Relaxed surfaces of MgGaNi2 (Fm-3m)

Miller indices refer to the conventional cell with roughly a = 5.9 Å. A slab's termination, or an adsorbate's site, needn't be the most stable one. Unless it was free, the lattice is the bulk crystal's, which may come from another functional.

A (110) slab with H added as an adsorbate (Ga8HMg8Ni16), relaxed in RPBE with the first 16 atoms held:
33
Lattice="4.2354 5.9898 0 -4.2354 5.9898 0 0 0 20.6731" pbc="T T F"
Mg 0 0 5.571
Mg 0 5.99 5.571
Ga 0 2.995 5.805
Ga 0 8.985 5.805
Ni -2.118 4.326 6.074
Ni 2.118 4.326 6.074
Ni -2.118 7.654 6.074
Ni 2.118 7.654 6.074
Ni 0 1.462 7.878
Ni 0 4.528 7.878
Ni 0 7.452 7.878
Ni 0 10.518 7.878
Ga -2.118 5.99 7.97
Ga 2.118 5.99 7.97
Mg -2.118 2.995 8.201
Mg 2.118 2.995 8.201
Mg 0 0.045 9.993
Mg 0 5.944 9.993
Ga 0 2.995 10.118
Ga 0 8.985 10.236
Ni -2.139 4.456 10.265
Ni 2.139 4.456 10.265
Ni -2.096 7.524 10.265
Ni 2.096 7.524 10.265
Ni 0 7.23 12.095
Ni 0 10.74 12.095
Ni 0 1.519 12.158
Ni 0 4.47 12.158
Ga -2.118 5.99 12.326
Ga 2.118 5.99 12.326
Mg -2.001 8.985 12.589
Mg 2.001 8.985 12.589
H 0 2.995 13.027

A (110) slab with CH3 added as an adsorbate (CGa8H3Mg8Ni16), relaxed in RPBE with the first 16 atoms held:
36
Lattice="4.2354 5.9898 0 -4.2354 5.9898 0 0 0 20.6731" pbc="T T F"
Mg 0 0 5.571
Mg 0 5.99 5.571
Ga 0 2.995 5.805
Ga 0 8.985 5.805
Ni -2.118 4.326 6.074
Ni 2.118 4.326 6.074
Ni -2.118 7.654 6.074
Ni 2.118 7.654 6.074
Ni 0 1.462 7.878
Ni 0 4.528 7.878
Ni 0 7.452 7.878
Ni 0 10.518 7.878
Ga -2.118 5.99 7.97
Ga 2.118 5.99 7.97
Mg -2.118 2.995 8.201
Mg 2.118 2.995 8.201
Mg 0.008 0.013 9.949
Mg -0.024 5.962 10.018
Ga -0.011 3.018 10.195
Ni 2.096 7.523 10.25
Ga -0.012 8.988 10.189
Ni -2.118 4.449 10.292
Ni 2.12 4.477 10.252
Ni -2.138 7.566 10.314
Ni -0.066 1.344 12.044
Ni -0.08 7.343 12.09
Ni -0.068 10.678 12.067
Ni -0.073 4.521 12.302
Ga -2.187 5.995 12.317
Ga 2.057 6.021 12.271
Mg 2.069 3.039 12.607
Mg 1.981 8.986 12.563
C 0.324 3.871 14.226
H -0.348 3.101 14.638
H 1.327 3.579 14.62
H 0.115 4.817 14.748

A (110) slab with CH3 added as an adsorbate (CGa8H3Mg8Ni16), relaxed in RPBE with the first 16 atoms held:
36
Lattice="4.2354 5.9898 0 -4.2354 5.9898 0 0 0 20.6731" pbc="T T F"
Mg 0 0 5.571
Mg 0 5.99 5.571
Ga 0 2.995 5.805
Ga 0 8.985 5.805
Ni -2.118 4.326 6.074
Ni 2.118 4.326 6.074
Ni -2.118 7.654 6.074
Ni 2.118 7.654 6.074
Ni 0 1.462 7.878
Ni 0 4.528 7.878
Ni 0 7.452 7.878
Ni 0 10.518 7.878
Ga -2.118 5.99 7.97
Ga 2.118 5.99 7.97
Mg -2.118 2.995 8.201
Mg 2.118 2.995 8.201
Mg -0.008 0.079 10.004
Mg -0.008 5.911 10.004
Ga -0.003 2.995 10.127
Ni 2.145 4.477 10.237
Ni -2.091 7.503 10.237
Ga -0.019 8.985 10.208
Ni -2.16 4.456 10.261
Ni 2.076 7.523 10.261
Ni -0.077 7.198 12.078
Ni -0.077 10.771 12.078
Ni -0.098 1.634 12.213
Ni -0.098 4.356 12.213
Ga -2.188 5.983 12.287
Ga 2.047 5.996 12.287
Mg -2.011 8.985 12.509
Mg 1.812 8.985 12.532
C 0.28 2.995 13.937
H -0.253 2.11 14.348
H -0.253 3.879 14.348
H 1.244 2.995 14.493
